Relaxed crystal structures

Cs2NaScF6 (Fm-3m), relaxed in r2SCAN:
{"group": "Fm-3m", "cell": {"a": 8.823}, "sites": [["Cs", "8c", 0.25, 0.25, 0.25], ["Na", "4a", 0, 0, 0], ["Sc", "4b", 0.5, 0.5, 0.5], ["F", "24e", 0.2697, 0, 0]]}

NaTl2ScF6 (Fm-3m), relaxed in r2SCAN:
{"group": "Fm-3m", "cell": {"a": 8.575}, "sites": [["Tl", "8c", 0.25, 0.25, 0.25], ["Na", "4a", 0, 0, 0], ["Sc", "4b", 0.5, 0.5, 0.5], ["F", "24e", 0.2646, 0, 0]]}

Cs2KScF6 (Fm-3m), relaxed in r2SCAN:
{"group": "Fm-3m", "cell": {"a": 9.177}, "sites": [["Cs", "8c", 0.25, 0.25, 0.25], ["K", "4a", 0, 0, 0], ["Sc", "4b", 0.5, 0.5, 0.5], ["F", "24e", 0.2797, 0, 0]]}

Cs2AgScF6 (Fm-3m), relaxed in r2SCAN:
{"group": "Fm-3m", "cell": {"a": 8.971}, "sites": [["Cs", "8c", 0.25, 0.25, 0.25], ["Ag", "4a", 0, 0, 0], ["Sc", "4b", 0.5, 0.5, 0.5], ["F", "24e", 0.2745, 0, 0]]}

Cs2LiScF6 (Fm-3m), relaxed in r2SCAN:
{"group": "Fm-3m", "cell": {"a": 8.644}, "sites": [["Cs", "8c", 0.25, 0.25, 0.25], ["Li", "4a", 0, 0, 0], ["Sc", "4b", 0.5, 0.5, 0.5], ["F", "24e", 0.2638, 0, 0]]}

KBaScF6 (Imm2), relaxed in r2SCAN:
{"group": "Imm2", "cell": {"a": 3.996, "b": 5.957, "c": 11.852}, "sites": [["Sc", "2a", 0, 0, 0], ["K", "2a", 0, 0, 0.3408], ["Ba", "2a", 0, 0, 0.6676], ["F", "4d", 0, 0.2201, 0.1415], ["F", "4d", 0, 0.2144, 0.8649], ["F", "4d", 0, 0.3027, 0.505]]}

Tl3ScF6 (R-3), relaxed in r2SCAN:
{"group": "R-3", "cell": {"a": 6.707, "c": 14.565}, "sites": [["Tl", "3a", 0, 0, 0], ["Tl", "6c", 0, 0, 0.2574], ["Sc", "3b", 0, 0, 0.5], ["F", "18f", 0.0366, 0.258, 0.583]]}

Ba2ScF7 (Immm), relaxed in r2SCAN:
{"group": "Immm", "cell": {"a": 3.788, "b": 6.523, "c": 11.875}, "sites": [["Ba", "4i", 0, 0, 0.3476], ["Sc", "2a", 0, 0, 0], ["F", "2d", 0.5, 0, 0.5], ["F", "4h", 0, 0.3219, 0.5], ["F", "8l", 0, 0.1922, 0.1496]]}

Pb2ScF7 (Immm), relaxed in r2SCAN:
{"group": "Immm", "cell": {"a": 3.68, "b": 6.328, "c": 11.583}, "sites": [["Pb", "4i", 0, 0, 0.3482], ["Sc", "2a", 0, 0, 0], ["F", "2d", 0.5, 0, 0.5], ["F", "4h", 0, 0.3164, 0.5], ["F", "8l", 0, 0.1969, 0.1543]]}
